Relaxed structures from a DFT study of one B atom on free-standing monolayer h-BN with a divacancy

They can include metastable forms, forms that only their symmetry keeps from distorting, and reference structures, such as a clean host or a free molecule. Many lattices were held, and may come from another functional. Learned potentials proposed many of the starting structures, and made any amorphous part.

A sheet (35 B and 35 N atoms), relaxed in r2SCAN+rVV10:
70
Lattice="14.9898 0 0 -7.4949 12.9816 0 0 0 14" pbc="T T F"
B 1.803 0.129 6.992
B 4.371 0.332 6.985
B 6.865 0.357 6.993
B 9.35 0.377 7.008
B 11.828 0.427 7.016
N 1.805 1.624 6.998
N 4.344 1.769 6.991
N 6.841 1.802 6.996
N 9.325 1.821 7.012
N 11.791 1.847 7.022
N -0.716 1.865 7.014
B 0.592 2.404 7.007
B 3.063 2.428 6.996
B 5.589 2.515 6.994
B 8.081 2.539 7.004
B 13.039 2.525 7.019
B 10.558 2.559 7.017
N 0.604 3.892 7.011
N 3.091 3.899 7.001
N -1.901 3.972 7.019
N 5.596 3.961 6.997
N 8.088 3.985 7.003
N 10.581 3.995 7.014
B 1.855 4.634 7.006
B -0.63 4.651 7.013
B 4.343 4.665 6.999
B 6.843 4.704 6.998
B 9.337 4.714 7.005
B 11.843 4.696 7.013
N -3.124 6.133 7.003
N -0.612 6.101 7.006
N 1.881 6.096 7.005
N 4.374 6.129 7
N 6.862 6.155 6.996
N 9.355 6.156 6.997
B -1.858 6.83 7
B 0.639 6.827 7.003
B 3.13 6.847 7.003
B 5.626 6.888 6.998
B 8.111 6.884 6.994
B 10.618 6.858 6.995
N -4.353 8.296 6.985
N -1.843 8.271 6.989
N 0.654 8.277 6.998
N 3.156 8.305 7.003
N 8.135 8.335 6.99
N 5.664 8.355 6.999
B -3.088 8.99 6.983
B -0.593 8.997 6.991
B 1.902 9.015 7
B 9.393 9.03 6.984
B 4.409 9.058 7.003
B 6.924 9.115 6.995
N -3.07 10.427 6.978
N -0.59 10.442 6.987
N -5.569 10.469 6.982
N 1.906 10.461 7.001
N 4.426 10.512 7.006
N 6.991 10.607 6.998
B -4.302 11.138 6.979
B -1.835 11.161 6.982
B 0.652 11.176 6.995
B 3.153 11.201 7.007
B 5.709 11.267 7.005
B 8.285 11.356 6.992
N -4.356 12.569 6.982
N -1.866 12.603 6.985
N 0.621 12.62 6.997
N 3.105 12.642 7.013
N 5.522 12.669 7.011

A sheet (35 B and 35 N atoms), relaxed in r2SCAN+rVV10:
70
Lattice="14.9898 0 0 -7.4949 12.9816 0 0 0 14" pbc="T T F"
B 1.822 0.07 0.013
B 4.388 0.314 0.013
B 6.879 0.353 0.011
B 9.368 0.389 0.011
B 11.855 0.471 0.012
N -0.87 1.565 0.009
N 1.765 1.555 0.009
N 4.328 1.751 0.011
N 6.828 1.801 0.012
N 9.304 1.831 0.011
N 11.742 1.875 0.013
B 0.488 2.233 0.008
B 3.031 2.39 0.01
B 5.571 2.509 0.012
B 8.061 2.546 0.012
B 13.014 2.478 0.011
B 10.522 2.579 0.012
N 0.553 3.772 0.005
N -1.909 3.924 0.009
N 3.067 3.864 0.009
N 5.579 3.959 0.013
N 8.071 3.994 0.014
N 10.561 4.008 0.013
B -0.639 4.594 0.007
B 1.816 4.567 0.007
B 4.322 4.656 0.012
B 6.826 4.713 0.015
B 9.32 4.727 0.015
B 11.841 4.673 0.012
N -3.115 6.113 0.014
N -0.602 6.057 0.009
N 1.877 6.056 0.008
N 4.371 6.13 0.013
N 6.855 6.17 0.017
N 9.349 6.167 0.017
B -1.842 6.8 0.013
B 0.647 6.8 0.009
B 3.13 6.847 0.011
B 10.628 6.847 0.018
B 5.623 6.91 0.015
B 8.107 6.902 0.018
N -1.816 8.246 0.016
N -4.332 8.283 0.021
N 0.682 8.26 0.011
N 3.188 8.327 0.011
N 5.681 8.393 0.016
N 8.141 8.357 0.02
B -3.06 8.968 0.019
B -0.565 8.98 0.013
B 1.929 9.02 0.011
B 9.416 9.024 0.022
B 4.447 9.125 0.014
B 6.94 9.161 0.018
N -3.033 10.405 0.019
N -0.555 10.43 0.013
N -5.531 10.456 0.022
N 1.948 10.473 0.012
N 4.505 10.616 0.014
N 7.029 10.675 0.017
B -4.263 11.115 0.02
B -1.802 11.146 0.015
B 0.684 11.175 0.012
B 3.196 11.237 0.012
B 5.805 11.442 0.014
B 8.345 11.368 0.018
N -4.326 12.542 0.016
N -1.845 12.591 0.013
N 0.643 12.622 0.011
N 3.142 12.671 0.012
N 5.705 12.952 0.012
